Relaxed structures from a DFT study of an adlayer of Cp on Si-terminated NiSi2(111)

They can include metastable forms and reference structures, such as a clean host or a free molecule. Learned potentials proposed many of the starting structures, and made any amorphous part.

A slab (C40H40Ni48Si96), relaxed in rev-vdW-DF2 with the first 72 atoms held:
224
Lattice="13.3188 0 0 -6.6594 11.5344 0 0 0 30" pbc="T T F"
Si 2.22 0 6
Si 8.879 0 6
Si -1.11 1.922 6
Si 5.549 1.922 6
Si 2.22 3.845 6
Si 8.879 3.845 6
Si -1.11 5.767 6
Si 5.55 5.767 6
Si -4.44 7.69 6
Si 2.22 7.69 6
Si -1.11 9.612 6
Si 5.55 9.612 6
Ni 4.44 0 6.785
Ni 11.099 0 6.785
Ni 1.11 1.922 6.785
Ni 7.769 1.922 6.785
Ni -2.22 3.845 6.785
Ni 4.44 3.845 6.785
Ni 1.11 5.767 6.785
Ni 7.769 5.767 6.785
Ni -2.22 7.69 6.785
Ni 4.44 7.69 6.785
Ni -5.549 9.612 6.785
Ni 1.11 9.612 6.785
Si 0 0 7.57
Si 6.659 0 7.57
Si 3.33 1.922 7.57
Si 9.989 1.922 7.57
Si 0 3.845 7.57
Si 6.659 3.845 7.57
Si -3.33 5.767 7.57
Si 3.33 5.767 7.57
Si 0 7.69 7.57
Si 6.659 7.69 7.57
Si -3.33 9.612 7.57
Si 3.33 9.612 7.57
Si 4.44 0 9.139
Si 11.099 0 9.139
Si 1.11 1.922 9.139
Si 7.769 1.922 9.139
Si -2.22 3.845 9.139
Si 4.44 3.845 9.139
Si 1.11 5.767 9.139
Si 7.769 5.767 9.139
Si -2.22 7.69 9.139
Si 4.44 7.69 9.139
Si -5.549 9.612 9.139
Si 1.11 9.612 9.139
Ni 0 0 9.924
Ni 6.659 0 9.924
Ni 3.33 1.922 9.924
Ni 9.989 1.922 9.924
Ni 0 3.845 9.924
Ni 6.659 3.845 9.924
Ni -3.33 5.767 9.924
Ni 3.33 5.767 9.924
Ni 0 7.69 9.924
Ni 6.659 7.69 9.924
Ni -3.33 9.612 9.924
Ni 3.33 9.612 9.924
Si 2.22 0 10.709
Si 8.879 0 10.709
Si -1.11 1.922 10.709
Si 5.549 1.922 10.709
Si 2.22 3.845 10.709
Si 8.879 3.845 10.709
Si -1.11 5.767 10.709
Si 5.55 5.767 10.709
Si -4.44 7.69 10.709
Si 2.22 7.69 10.709
Si -1.11 9.612 10.709
Si 5.55 9.612 10.709
Si 6.675 0.005 12.291
Si 13.314 0.006 12.291
Si 3.337 1.945 12.294
Si 9.998 1.92 12.291
Si 0.02 3.864 12.288
Si 6.647 3.861 12.29
Si -3.321 5.776 12.283
Si 3.333 5.785 12.313
Si 0.014 7.7 12.295
Si 6.649 7.699 12.297
Si -3.326 9.633 12.284
Si 3.337 9.601 12.311
Ni 2.211 0.024 13.026
Ni -1.091 1.935 13.034
Ni 5.563 1.93 13.044
Ni 8.867 3.847 13.016
Ni -1.092 5.776 13.039
Ni -4.44 7.7 13.012
Ni -1.102 9.624 13.024
Ni 2.224 3.861 13.056
Ni 5.549 5.786 13.075
Ni 2.213 7.69 13.054
Ni 5.551 9.605 13.068
Ni 2.23 11.525 13.052
Si 4.439 0.005 13.811
Si 11.116 0.004 13.847
Si 7.774 1.913 13.822
Si -2.219 3.848 13.783
Si 7.772 5.773 13.801
Si -2.211 7.696 13.796
Si -5.546 9.624 13.807
Si 1.114 1.941 13.861
Si 4.443 3.849 13.854
Si 1.114 5.776 13.904
Si 4.417 7.694 13.924
Si 1.103 9.6 13.868
Si 2.199 0.044 15.436
Si 8.854 3.827 15.413
Si 8.856 7.7 15.404
Si 5.597 1.913 15.491
Si -1.06 1.971 15.461
Si 2.266 3.896 15.514
Si -1.086 5.798 15.477
Si -1.089 9.622 15.471
Si 2.267 11.468 15.479
Si 5.546 5.801 15.57
Si 2.206 7.67 15.601
Si 5.561 9.622 15.563
Ni 11.069 3.876 16.027
Ni -2.237 7.703 16.049
Ni 4.431 0.007 16.068
Ni 11.187 0.038 16.114
Ni 7.818 1.862 16.083
Ni 1.14 1.979 16.143
Ni 4.507 3.833 16.121
Ni 7.778 5.773 16.059
Ni -5.536 9.643 16.062
Ni 1.077 9.587 16.137
Ni 1.102 5.766 16.189
Ni 4.421 7.7 16.218
Si 10.024 1.927 16.818
Si 9.967 5.773 16.81
Si -3.326 9.615 16.753
Si 3.347 1.926 16.875
Si 6.623 0.032 17.044
Si 6.743 3.832 16.952
Si -0.075 3.872 16.996
Si 6.705 7.738 16.959
Si 3.34 9.665 17.001
Si 0.091 0.057 17.089
Si 3.39 5.678 17.127
Si -0.078 7.678 17.102
H 2.141 11.06 18.344
H -0.965 2.377 18.523
H -1.351 6.489 18.692
C -0.636 3.399 18.808
H 1.967 5.135 18.844
C 6.911 7.48 18.843
C 2.873 10.341 18.765
H 4.038 0.133 18.947
H 6.255 2.658 18.936
C 6.895 3.564 18.86
H 6.599 6.408 18.856
H -4.371 10.123 18.851
H 8.94 2.549 19.037
C 3.066 5.229 19.019
H 9.151 7.052 19.024
C -0.747 7.385 18.958
H -2.431 8.936 19.029
C -6.329 11.263 19.028
C -0.346 11.497 18.994
H 10.6 4.295 19.094
H 6.356 10.344 19.09
H -0.321 10.386 19.079
H 11.089 0.357 19.15
H 3.464 2.98 19.273
C 4.962 0.401 19.446
C 8.251 3.297 19.424
C -4.95 10.848 19.413
C -1.732 4.119 19.511
C 8.264 7.508 19.459
H 1.431 8.734 19.456
H 1.398 2.85 19.624
C -1.619 8.44 19.555
C 3.848 11.087 19.577
C 3.42 3.962 19.739
H 5.384 5.067 19.661
H 4.981 8.353 19.697
C 2.231 9.418 19.715
C 0.462 3.363 19.798
C 6.35 4.601 19.776
C 6.046 8.187 19.83
H 3.102 7.332 19.885
H 0.892 6.229 20.034
H 8.298 0.417 20.087
C 7.218 0.511 20.054
C 3.251 6.274 20.061
C 0.149 7.012 20.081
C -0.073 0.6 20.182
H 12.31 1.135 20.292
C 5.076 1.055 20.635
C 8.422 4.04 20.55
C -4.648 11.326 20.648
C 8.168 8.075 20.691
C -1.299 4.458 20.757
C 7.236 4.837 20.779
C 0.068 4.003 20.931
C 6.797 8.495 20.922
C -1.264 8.635 20.855
C 2.792 9.594 20.945
C 3.791 10.642 20.863
C 6.469 1.121 21.011
C 0.904 0.585 21.125
C 3.617 4.245 21.052
H 4.247 1.449 21.22
H 9.297 4.013 21.198
C 3.538 5.68 21.25
C -0.178 7.734 21.186
H -3.742 11.102 21.207
H -4.328 8.2 21.395
H -1.874 5.006 21.504
H -1.718 9.355 21.537
H 7.093 5.541 21.598
H 4.39 11.009 21.697
H 3.858 3.525 21.833
H 0.674 4.151 21.826
H 2.527 9.046 21.85
H 6.439 8.999 21.821
H 6.861 1.609 21.903
H 0.868 1.117 22.075
H 3.705 6.196 22.196
H 0.294 7.648 22.166

A slab (C40H40Ni48Si96), relaxed in rev-vdW-DF2 with the first 72 atoms held:
224
Lattice="13.3188 0 0 -6.6594 11.5344 0 0 0 30" pbc="T T F"
Si 2.22 0 6
Si 8.879 0 6
Si -1.11 1.922 6
Si 5.549 1.922 6
Si 2.22 3.845 6
Si 8.879 3.845 6
Si -1.11 5.767 6
Si 5.55 5.767 6
Si -4.44 7.69 6
Si 2.22 7.69 6
Si -1.11 9.612 6
Si 5.55 9.612 6
Ni 4.44 0 6.785
Ni 11.099 0 6.785
Ni 1.11 1.922 6.785
Ni 7.769 1.922 6.785
Ni -2.22 3.845 6.785
Ni 4.44 3.845 6.785
Ni 1.11 5.767 6.785
Ni 7.769 5.767 6.785
Ni -2.22 7.69 6.785
Ni 4.44 7.69 6.785
Ni -5.549 9.612 6.785
Ni 1.11 9.612 6.785
Si 0 0 7.57
Si 6.659 0 7.57
Si 3.33 1.922 7.57
Si 9.989 1.922 7.57
Si 0 3.845 7.57
Si 6.659 3.845 7.57
Si -3.33 5.767 7.57
Si 3.33 5.767 7.57
Si 0 7.69 7.57
Si 6.659 7.69 7.57
Si -3.33 9.612 7.57
Si 3.33 9.612 7.57
Si 4.44 0 9.139
Si 11.099 0 9.139
Si 1.11 1.922 9.139
Si 7.769 1.922 9.139
Si -2.22 3.845 9.139
Si 4.44 3.845 9.139
Si 1.11 5.767 9.139
Si 7.769 5.767 9.139
Si -2.22 7.69 9.139
Si 4.44 7.69 9.139
Si -5.549 9.612 9.139
Si 1.11 9.612 9.139
Ni 0 0 9.924
Ni 6.659 0 9.924
Ni 3.33 1.922 9.924
Ni 9.989 1.922 9.924
Ni 0 3.845 9.924
Ni 6.659 3.845 9.924
Ni -3.33 5.767 9.924
Ni 3.33 5.767 9.924
Ni 0 7.69 9.924
Ni 6.659 7.69 9.924
Ni -3.33 9.612 9.924
Ni 3.33 9.612 9.924
Si 2.22 0 10.709
Si 8.879 0 10.709
Si -1.11 1.922 10.709
Si 5.549 1.922 10.709
Si 2.22 3.845 10.709
Si 8.879 3.845 10.709
Si -1.11 5.767 10.709
Si 5.55 5.767 10.709
Si -4.44 7.69 10.709
Si 2.22 7.69 10.709
Si -1.11 9.612 10.709
Si 5.55 9.612 10.709
Si 0.003 0.018 12.3
Si 6.663 0.009 12.278
Si 3.317 1.947 12.297
Si 10.014 1.925 12.293
Si 0.03 3.865 12.311
Si 6.645 3.872 12.287
Si -3.32 5.785 12.28
Si 3.336 5.781 12.316
Si 0.025 7.7 12.295
Si 6.645 7.713 12.302
Si -3.336 9.627 12.283
Si 3.346 9.605 12.3
Ni 2.21 0.014 13.036
Ni 5.536 1.941 13.015
Ni 8.88 3.861 13.014
Ni -1.092 5.788 13.031
Ni 8.87 7.697 13.024
Ni -1.107 9.625 13.016
Ni 2.235 11.524 13.013
Ni -1.084 1.938 13.055
Ni 2.237 3.864 13.084
Ni 5.548 5.787 13.051
Ni 2.236 7.691 13.079
Ni 5.547 9.64 13.074
Si 7.767 1.921 13.709
Si 4.426 0.012 13.8
Si -2.213 3.859 13.78
Si 7.758 5.777 13.837
Si -2.224 7.699 13.787
Si -5.551 9.62 13.84
Si 1.106 9.606 13.82
Si 11.1 0.024 13.876
Si 1.128 1.938 13.902
Si 4.455 3.856 13.896
Si 1.114 5.774 13.907
Si 4.453 7.702 13.917
Si 8.861 3.813 15.4
Si 8.817 7.686 15.439
Si -1.133 9.598 15.415
Si 2.23 11.489 15.43
Si 2.207 0.037 15.483
Si 5.524 1.932 15.45
Si -1.053 1.972 15.526
Si -1.081 5.794 15.479
Si 5.541 5.811 15.541
Si 2.275 3.89 15.605
Si 2.243 7.71 15.582
Si 5.557 9.677 15.559
Ni 7.743 1.861 15.916
Ni -2.231 3.865 16.021
Ni -2.266 7.692 16.034
Ni 7.758 5.734 16.109
Ni -5.552 9.619 16.102
Ni 1.068 9.595 16.086
Ni -2.236 11.531 16.056
Ni 11.089 0.085 16.155
Ni 1.172 1.966 16.186
Ni 4.518 3.853 16.18
Ni 1.104 5.804 16.191
Ni 4.478 7.752 16.207
Si 9.983 5.76 16.776
Si -3.34 9.629 16.829
Si -0.014 11.516 16.796
Si 9.853 1.951 16.942
Si 0.025 0.05 16.992
Si 6.762 3.784 17.004
Si -0.033 3.879 17.026
Si 3.355 5.832 17.027
Si 3.327 9.695 16.998
Si 3.448 1.905 17.111
Si 6.717 7.637 17.139
Si -0.117 7.746 17.061
H 9.528 3.72 18.252
H 7.015 1.976 18.48
H -1.254 2.63 18.59
C 9.073 2.746 18.609
H 1.949 8.866 18.623
H 6.125 10.046 18.598
C 7.54 2.94 18.686
H 3.144 4.267 18.666
H -2.929 7.661 18.798
H 8.263 8.225 18.758
C 2.763 9.588 18.847
C -0.625 3.504 18.867
C 3.347 5.338 18.884
H -1.754 11.079 18.877
C 6.524 11.051 18.853
C 3.609 1.423 19.043
H 8.556 5.589 18.976
C 7.405 7.565 19.033
C -0.653 7.666 18.985
H 2.635 0.882 19.06
H -0.576 6.558 19.055
H 1.412 11.421 19.096
H -2.257 5.075 19.22
H 5.595 5.192 19.28
C -2.062 8.037 19.329
C 4.678 0.452 19.427
H -4.648 10.447 19.351
H 11.181 0.393 19.458
C 2.162 10.764 19.537
H 1.123 2.286 19.609
C -1.396 4.536 19.613
H 1.246 5.85 19.56
C 8.008 6.306 19.581
C 12.214 0.203 19.739
C 4.607 5.43 19.668
H 4.239 8.082 19.69
C -5.555 10.958 19.671
C 0.415 3.077 19.826
C 2.298 5.812 19.816
C 3.649 8.978 19.865
C 9.496 2.653 20.002
C 7.29 3.216 20.097
C 0.13 8.272 20.102
C 3.606 2.388 20.181
C 6.789 8.186 20.249
H 10.52 2.476 20.325
H 2.92 3.22 20.304
H 1.197 8.146 20.256
H 6.22 9.104 20.275
H 6.309 3.469 20.493
C -2.078 8.752 20.488
C 5.202 0.805 20.634
C 8.435 2.964 20.85
C 2.618 10.788 20.82
C 12.812 0.457 20.934
C -0.852 4.677 20.857
C 4.297 5.84 20.929
C 7.862 6.287 20.935
C -5.792 11.522 20.888
C 0.269 3.765 20.99
C 2.868 6.073 21.022
C -0.717 8.906 20.958
H -2.972 9.119 20.996
C 3.539 9.683 21.024
C 4.529 2 21.103
H 5.978 0.259 21.169
C 7.106 7.448 21.345
H -1.193 5.378 21.62
H 8.271 5.533 21.605
H 2.334 11.516 21.582
H 1.59 0.072 21.701
H 5.006 5.991 21.74
H 12.349 0.942 21.794
H 8.497 3.013 21.937
H 0.894 3.663 21.878
H 2.345 6.415 21.916
H -0.419 9.419 21.872
H 4.061 9.467 21.957
H 4.72 2.504 22.052
H 6.829 7.692 22.371

A slab (C45H45Ni48Si96), relaxed in rev-vdW-DF2 with the first 72 atoms held:
234
Lattice="13.3188 0 0 -6.6594 11.5344 0 0 0 30" pbc="T T F"
Si 2.22 0 6
Si 8.879 0 6
Si -1.11 1.922 6
Si 5.549 1.922 6
Si 2.22 3.845 6
Si 8.879 3.845 6
Si -1.11 5.767 6
Si 5.55 5.767 6
Si -4.44 7.69 6
Si 2.22 7.69 6
Si -1.11 9.612 6
Si 5.55 9.612 6
Ni 4.44 0 6.785
Ni 11.099 0 6.785
Ni 1.11 1.922 6.785
Ni 7.769 1.922 6.785
Ni -2.22 3.845 6.785
Ni 4.44 3.845 6.785
Ni 1.11 5.767 6.785
Ni 7.769 5.767 6.785
Ni -2.22 7.69 6.785
Ni 4.44 7.69 6.785
Ni -5.549 9.612 6.785
Ni 1.11 9.612 6.785
Si 0 0 7.57
Si 6.659 0 7.57
Si 3.33 1.922 7.57
Si 9.989 1.922 7.57
Si 0 3.845 7.57
Si 6.659 3.845 7.57
Si -3.33 5.767 7.57
Si 3.33 5.767 7.57
Si 0 7.69 7.57
Si 6.659 7.69 7.57
Si -3.33 9.612 7.57
Si 3.33 9.612 7.57
Si 4.44 0 9.139
Si 11.099 0 9.139
Si 1.11 1.922 9.139
Si 7.769 1.922 9.139
Si -2.22 3.845 9.139
Si 4.44 3.845 9.139
Si 1.11 5.767 9.139
Si 7.769 5.767 9.139
Si -2.22 7.69 9.139
Si 4.44 7.69 9.139
Si -5.549 9.612 9.139
Si 1.11 9.612 9.139
Ni 0 0 9.924
Ni 6.659 0 9.924
Ni 3.33 1.922 9.924
Ni 9.989 1.922 9.924
Ni 0 3.845 9.924
Ni 6.659 3.845 9.924
Ni -3.33 5.767 9.924
Ni 3.33 5.767 9.924
Ni 0 7.69 9.924
Ni 6.659 7.69 9.924
Ni -3.33 9.612 9.924
Ni 3.33 9.612 9.924
Si 2.22 0 10.709
Si 8.879 0 10.709
Si -1.11 1.922 10.709
Si 5.549 1.922 10.709
Si 2.22 3.845 10.709
Si 8.879 3.845 10.709
Si -1.11 5.767 10.709
Si 5.55 5.767 10.709
Si -4.44 7.69 10.709
Si 2.22 7.69 10.709
Si -1.11 9.612 10.709
Si 5.55 9.612 10.709
Si 0.012 0.01 12.317
Si 3.322 1.943 12.306
Si 10.013 1.925 12.291
Si 0.004 3.839 12.299
Si 6.657 3.862 12.287
Si -3.316 5.79 12.274
Si 3.335 5.781 12.295
Si 0.013 7.68 12.287
Si 6.657 7.709 12.295
Si -3.326 9.635 12.29
Si 3.343 9.612 12.303
Si 0.002 11.533 12.292
Ni 8.894 0.001 13.046
Ni 5.543 1.933 13.034
Ni 2.218 3.869 13.037
Ni 8.899 3.869 12.994
Ni -1.11 5.753 13.039
Ni 5.549 5.783 13.04
Ni -4.435 7.713 13.024
Ni -1.104 9.603 13.019
Ni 5.555 9.618 13.047
Ni 2.239 0.021 13.076
Ni -1.107 1.915 13.075
Ni 2.228 7.686 13.053
Si 7.781 1.937 13.698
Si 11.097 3.831 13.849
Si 4.43 3.861 13.829
Si 7.77 5.782 13.774
Si -2.214 7.686 13.808
Si -5.547 9.626 13.824
Si 1.114 9.602 13.831
Si -2.191 11.527 13.844
Si 1.111 1.944 13.857
Si 1.101 5.769 13.858
Si 4.44 7.698 13.871
Si 4.447 11.521 13.897
Si 8.848 3.863 15.386
Si -1.129 5.694 15.445
Si 8.858 7.723 15.431
Si -1.118 9.571 15.43
Si 5.517 1.922 15.494
Si 2.23 3.879 15.517
Si 5.539 5.767 15.505
Si 2.238 7.666 15.497
Si 5.554 9.589 15.545
Si 2.224 11.523 15.474
Si 2.262 0.027 15.557
Si -1.089 1.891 15.58
Ni 7.734 1.963 15.904
Ni 7.768 5.782 16.023
Ni 1.146 1.981 16.117
Ni 11.035 3.79 16.124
Ni 4.437 3.868 16.091
Ni 1.072 5.758 16.134
Ni -2.236 7.639 16.069
Ni 4.45 7.671 16.146
Ni 1.099 9.591 16.093
Ni -5.524 9.652 16.082
Ni -2.143 11.5 16.112
Ni 4.417 11.484 16.185
Si 9.942 5.766 16.792
Si -0.035 7.666 16.835
Si 9.821 1.936 16.945
Si 6.677 3.851 16.926
Si 6.683 7.648 16.936
Si 6.784 0.031 16.955
Si 3.366 1.881 16.954
Si 3.295 5.751 17.024
Si -3.279 9.561 16.977
Si -6.63 11.516 16.98
Si -0.057 3.9 17.107
Si 3.269 9.505 17.129
H 9.65 0.295 18.348
H 8.137 8.506 18.436
H 0.478 1.625 18.492
H 4.697 2.767 18.514
C 9.056 1.216 18.617
H -0.648 9.604 18.595
C 7.545 0.781 18.656
H 6.971 1.727 18.653
H 9.304 4.219 18.735
H 2.835 7.266 18.669
C 0.223 0.592 18.826
C 3.869 2.083 18.812
H -1.562 3.171 18.753
H 6.824 5.237 18.773
H -2.019 5.851 18.811
C 7.249 7.934 18.772
H 2.071 10.491 18.838
C 7.01 4.136 18.851
C 3.061 6.199 18.895
C -2.9 9.708 18.899
H -2.975 10.808 18.929
C -0.768 3.916 18.99
C 2.665 9.579 19.039
H 0.794 8.267 19.144
H 5.849 9.666 19.123
H 11.366 0.852 19.197
C -1.502 9.313 19.201
H 5.205 0.346 19.316
C 8.419 4.022 19.338
H 2.388 3.686 19.411
C -1.47 5.161 19.45
H 0.905 5.722 19.442
H 2.325 0.163 19.541
H 5.24 6.485 19.472
C 12.323 0.635 19.642
H 8.545 6.246 19.551
C 6.367 8.817 19.556
C 4.492 1.065 19.683
C 3.006 2.852 19.723
C 1.624 8.714 19.68
C 1.275 0.212 19.782
C 1.942 5.752 19.766
C 4.241 6.209 19.788
C 7.738 6.939 19.753
C 7.403 0.263 20.047
C 9.37 1.402 20.031
C -3.674 9.154 20.039
H 5.132 3.801 20.122
C 6.213 3.763 20.06
H 4.447 10.493 20.083
C -0.111 3.426 20.244
H -4.72 9.361 20.224
C 3.572 9.878 20.164
H 0.531 2.559 20.316
H 10.286 1.85 20.411
C -1.481 8.6 20.362
H -0.081 11.193 20.416
C 8.414 3.763 20.679
C 8.441 0.716 20.829
C -1.337 5.276 20.799
H -0.605 8.172 20.837
C 6.337 8.381 20.845
C 12.632 0.359 20.94
C -2.826 8.512 20.884
C 0.733 0.103 21.025
C 4.104 1.282 20.971
C 3.17 2.388 20.992
C 2.419 5.61 21.032
C 3.841 5.878 21.045
C 7.2 7.226 20.972
C 1.88 8.616 21.014
C 7.046 3.594 21.12
H 9.295 3.763 21.321
C -0.508 4.195 21.29
C 3.099 9.316 21.309
H -1.784 6.057 21.411
H 1.281 8.072 21.743
H 5.764 8.822 21.657
H 11.935 0.326 21.779
H 4.441 0.719 21.843
H -3.113 8.036 21.822
H 8.525 0.583 21.906
H 2.674 2.777 21.881
H 1.827 5.344 21.906
H 4.488 5.818 21.921
H 7.424 6.704 21.903
H -5.378 11.407 21.94
H 6.731 3.391 22.143
H -0.237 4.033 22.334
H 3.555 9.393 22.297

A slab (C45H45Ni48Si96), relaxed in rev-vdW-DF2 with the first 72 atoms held:
234
Lattice="13.3188 0 0 -6.6594 11.5344 0 0 0 30" pbc="T T F"
Si 2.22 0 6
Si 8.879 0 6
Si -1.11 1.922 6
Si 5.549 1.922 6
Si 2.22 3.845 6
Si 8.879 3.845 6
Si -1.11 5.767 6
Si 5.55 5.767 6
Si -4.44 7.69 6
Si 2.22 7.69 6
Si -1.11 9.612 6
Si 5.55 9.612 6
Ni 4.44 0 6.785
Ni 11.099 0 6.785
Ni 1.11 1.922 6.785
Ni 7.769 1.922 6.785
Ni -2.22 3.845 6.785
Ni 4.44 3.845 6.785
Ni 1.11 5.767 6.785
Ni 7.769 5.767 6.785
Ni -2.22 7.69 6.785
Ni 4.44 7.69 6.785
Ni -5.549 9.612 6.785
Ni 1.11 9.612 6.785
Si 0 0 7.57
Si 6.659 0 7.57
Si 3.33 1.922 7.57
Si 9.989 1.922 7.57
Si 0 3.845 7.57
Si 6.659 3.845 7.57
Si -3.33 5.767 7.57
Si 3.33 5.767 7.57
Si 0 7.69 7.57
Si 6.659 7.69 7.57
Si -3.33 9.612 7.57
Si 3.33 9.612 7.57
Si 4.44 0 9.139
Si 11.099 0 9.139
Si 1.11 1.922 9.139
Si 7.769 1.922 9.139
Si -2.22 3.845 9.139
Si 4.44 3.845 9.139
Si 1.11 5.767 9.139
Si 7.769 5.767 9.139
Si -2.22 7.69 9.139
Si 4.44 7.69 9.139
Si -5.549 9.612 9.139
Si 1.11 9.612 9.139
Ni 0 0 9.924
Ni 6.659 0 9.924
Ni 3.33 1.922 9.924
Ni 9.989 1.922 9.924
Ni 0 3.845 9.924
Ni 6.659 3.845 9.924
Ni -3.33 5.767 9.924
Ni 3.33 5.767 9.924
Ni 0 7.69 9.924
Ni 6.659 7.69 9.924
Ni -3.33 9.612 9.924
Ni 3.33 9.612 9.924
Si 2.22 0 10.709
Si 8.879 0 10.709
Si -1.11 1.922 10.709
Si 5.549 1.922 10.709
Si 2.22 3.845 10.709
Si 8.879 3.845 10.709
Si -1.11 5.767 10.709
Si 5.55 5.767 10.709
Si -4.44 7.69 10.709
Si 2.22 7.69 10.709
Si -1.11 9.612 10.709
Si 5.55 9.612 10.709
Si -0.002 0.014 12.309
Si 6.666 0.03 12.279
Si 3.323 1.926 12.296
Si 10.021 1.944 12.29
Si 0.047 3.85 12.304
Si 6.633 3.867 12.303
Si -3.329 5.767 12.285
Si 3.346 5.767 12.309
Si 0.026 7.695 12.289
Si 6.641 7.701 12.316
Si -3.34 9.63 12.287
Si 3.349 9.605 12.292
Ni 8.911 0.01 12.988
Ni 5.522 1.933 13.048
Ni 8.87 3.864 13.028
Ni -1.09 5.765 13.011
Ni 8.871 7.689 13.027
Ni -1.096 9.641 13
Ni -4.458 11.532 13.035
Ni -1.077 1.953 13.059
Ni 2.26 3.837 13.06
Ni 5.54 5.777 13.074
Ni 2.236 7.683 13.066
Ni 5.539 9.63 13.082
Si 7.764 1.93 13.708
Si -2.216 7.699 13.671
Si 1.13 9.625 13.748
Si 4.41 -0.001 13.834
Si 11.108 0.033 13.848
Si -2.225 3.859 13.822
Si 1.14 5.742 13.833
Si 1.146 1.924 13.9
Si 7.746 5.774 13.878
Si 4.447 7.691 13.935
Si 7.761 9.606 13.861
Si 4.45 3.852 13.964
Si 8.927 0.016 15.391
Si 8.84 3.837 15.444
Si -1.071 5.735 15.436
Si 8.874 7.662 15.449
Si -1.11 9.621 15.4
Si 5.481 1.909 15.497
Si -1.036 1.992 15.512
Si 2.238 7.675 15.534
Si -4.454 11.511 15.517
Si 2.295 3.84 15.595
Si 5.525 5.811 15.603
Si 5.544 9.659 15.557
Ni 7.729 1.881 15.911
Ni -2.174 7.678 15.87
Ni 1.144 9.638 15.984
Ni 11.113 0.116 16.116
Ni 11.063 3.876 16.088
Ni 1.126 5.731 16.088
Ni 7.758 9.561 16.131
Ni -2.264 11.461 16.1
Ni 1.205 1.918 16.177
Ni 7.761 5.773 16.16
Ni 4.417 7.749 16.234
Ni 4.489 3.844 16.283
Si 0.023 11.5 16.742
Si -0.008 7.718 16.756
Si -3.223 5.854 16.903
Si 0.021 0.021 16.961
Si 9.847 1.983 16.985
Si -0.03 3.848 16.971
Si 6.733 3.801 17
Si -3.356 9.46 16.965
Si 3.338 9.753 16.97
Si 3.456 1.827 17.223
Si 3.328 5.825 17.156
Si 6.586 7.71 17.199
H 8.85 6.923 18.121
H 6.939 1.91 18.349
H 9.394 3.724 18.308
H 1.347 7.62 18.52
H -0.699 2.307 18.58
C -3.433 6.905 18.561
H -1.887 8.451 18.55
H 5.905 10.149 18.629
H -1.534 10.96 18.634
C 8.95 2.755 18.666
C 7.415 2.869 18.665
C 0.256 7.794 18.661
C -2.983 8.386 18.655
C -0.328 3.335 18.82
H 2.033 9.236 18.752
C 2.908 9.907 18.847
C 6.409 11.119 18.83
H 2.146 4.914 18.948
H 8.3 0.265 19.023
H 2.741 0.524 19.035
H 7.46 5.408 19.049
H 4.526 3.774 19.149
C 3.082 5.511 19.084
H 7.883 8.153 19.079
C 3.684 1.094 19.167
H -0.137 5.638 19.15
C 6.922 7.61 19.207
H 0.234 10.005 19.244
H 1.776 2.726 19.273
H -4.846 10.326 19.31
C 4.843 0.182 19.353
H 11.171 0.67 19.426
H -2.301 4.269 19.417
C -0.207 6.661 19.489
C 0.054 8.98 19.543
C 2.331 11.112 19.508
C -5.68 10.938 19.636
C 12.191 0.408 19.694
C 0.874 3.179 19.66
C -1.325 3.932 19.739
C 4.063 4.583 19.706
C 7.162 6.229 19.696
H 4.226 8.322 19.768
C -3.651 6.496 19.945
C 3.691 9.253 19.916
C 9.295 2.619 20.077
C 7.054 3.02 20.068
C -3.251 8.738 20.058
C 2.76 6.454 20.201
H 2.065 7.279 20.175
H 9.517 5.474 20.285
H 6.035 3.124 20.419
C 6.377 8.293 20.424
C 3.62 1.797 20.476
H 10.304 2.47 20.451
H 6.173 9.349 20.504
H -3.067 9.73 20.47
C 5.398 0.365 20.587
C -0.54 7.112 20.725
C 0.823 0.032 20.834
H 2.861 2.502 20.775
C -3.576 7.615 20.792
C -0.371 8.548 20.761
C 2.649 11.064 20.834
C 12.823 0.635 20.877
C 8.17 2.824 20.875
C 0.59 3.564 20.936
C -0.791 3.999 20.989
C 4.191 4.879 21.026
C 6.814 6.139 21.018
H -0.393 11.376 20.984
C 3.5 9.923 21.085
C 4.622 1.359 21.291
C 3.391 6.041 21.33
C 6.354 7.42 21.471
H 1.562 0.077 21.634
H 8.968 0.232 21.594
H 6.907 5.248 21.634
H -0.865 6.505 21.566
H -0.581 9.18 21.624
H 12.414 1.177 21.729
H 1.269 3.544 21.79
H 4.774 4.319 21.756
H -1.3 4.352 21.887
H -3.748 7.596 21.868
H 8.162 2.796 21.966
H 3.916 9.65 22.056
H 4.802 1.696 22.313
H 3.3 6.512 22.309
H 6.064 7.667 22.493
